Relaxed point defects in SbVO5 (C2/c)

Each is one defect in a periodic cell, named by the atoms that it adds and removes. Nearby atoms may have rearranged, and its site needn't be the most stable one. Unless it was free, the lattice is the bulk crystal's, which may come from another functional.

One interstitial H atom (HO50Sb10V10, charge +1), loosely relaxed in r2SCAN+rVV10:
71
Lattice="-6.4259 -4.3134 6.4636 -7.5141 -4.3134 -6.7021 2.9409 -8.6267 -6.5232" pbc="T T T"
V -5.348 -11.525 -11.568
O -4.417 -12.466 -10.456
O -7.706 -13.431 -9.427
O -4.219 -9.111 -9.371
O -2.306 -11.139 -9.156
V -6.793 -14.383 -8.325
V -3.322 -10.072 -8.262
O -6.756 -9.338 -8.324
O 0.168 -9.348 -8.182
O -4.328 -11.14 -7.397
O -5.899 -13.426 -7.213
O -2.415 -9.115 -7.164
Sb -7.528 -8.635 -6.716
Sb -4.069 -12.951 -6.584
Sb -0.579 -8.633 -6.564
O -9.155 -12.524 -6.159
O -5.691 -8.144 -6.088
O -10.675 -14.815 -5.955
O -7.256 -10.464 -5.965
O 1.268 -8.161 -5.971
O -0.304 -10.462 -5.809
O -3.78 -6.099 -5.842
H -8.96 -15.789 -5.415
V -8.258 -11.525 -5.077
O -8.27 -7.908 -5.099
O -4.823 -12.227 -4.982
V -4.801 -7.183 -4.985
O -1.317 -7.918 -4.941
O -9.29 -10.453 -4.248
O -2.331 -10.46 -4.063
O -5.843 -6.111 -4.141
O 1.161 -6.131 -4.031
O -7.368 -12.461 -3.934
O -3.884 -8.126 -3.882
Sb -8.98 -8.636 -3.473
Sb -5.534 -12.943 -3.345
Sb -2.036 -8.638 -3.312
Sb -5.571 -4.358 -3.271
Sb 1.46 -4.305 -3.258
O -7.146 -9.106 -2.868
O -3.707 -4.808 -2.874
O -12.201 -11.097 -2.762
O -8.72 -6.823 -2.658
O -5.236 -11.121 -2.59
O -1.747 -6.8 -2.565
O -9.685 -9.407 -1.857
V -6.254 -10.058 -1.734
O -2.758 -9.354 -1.678
V -2.774 -5.742 -1.718
O -6.273 -5.088 -1.666
O -7.271 -11.116 -0.861
O -10.758 -6.822 -0.911
O -12.285 -9.096 -0.759
O -3.742 -6.807 -0.811
O -0.275 -2.486 -0.767
O -5.321 -9.126 -0.621
O -1.851 -4.77 -0.644
Sb -10.427 -8.673 -0.275
Sb -3.484 -8.652 -0.045
O -8.681 -8.169 0.452
O -5.169 -3.858 0.505
O -6.738 -6.157 0.697
O -11.297 -7.876 1.419
O -4.222 -7.932 1.574
V -7.752 -7.213 1.559
V -4.249 -2.893 1.597
O -8.763 -6.154 2.431
O -6.818 -8.166 2.643
O -3.316 -3.833 2.701
O -6.626 -4.784 3.741
V -5.698 -5.738 4.827
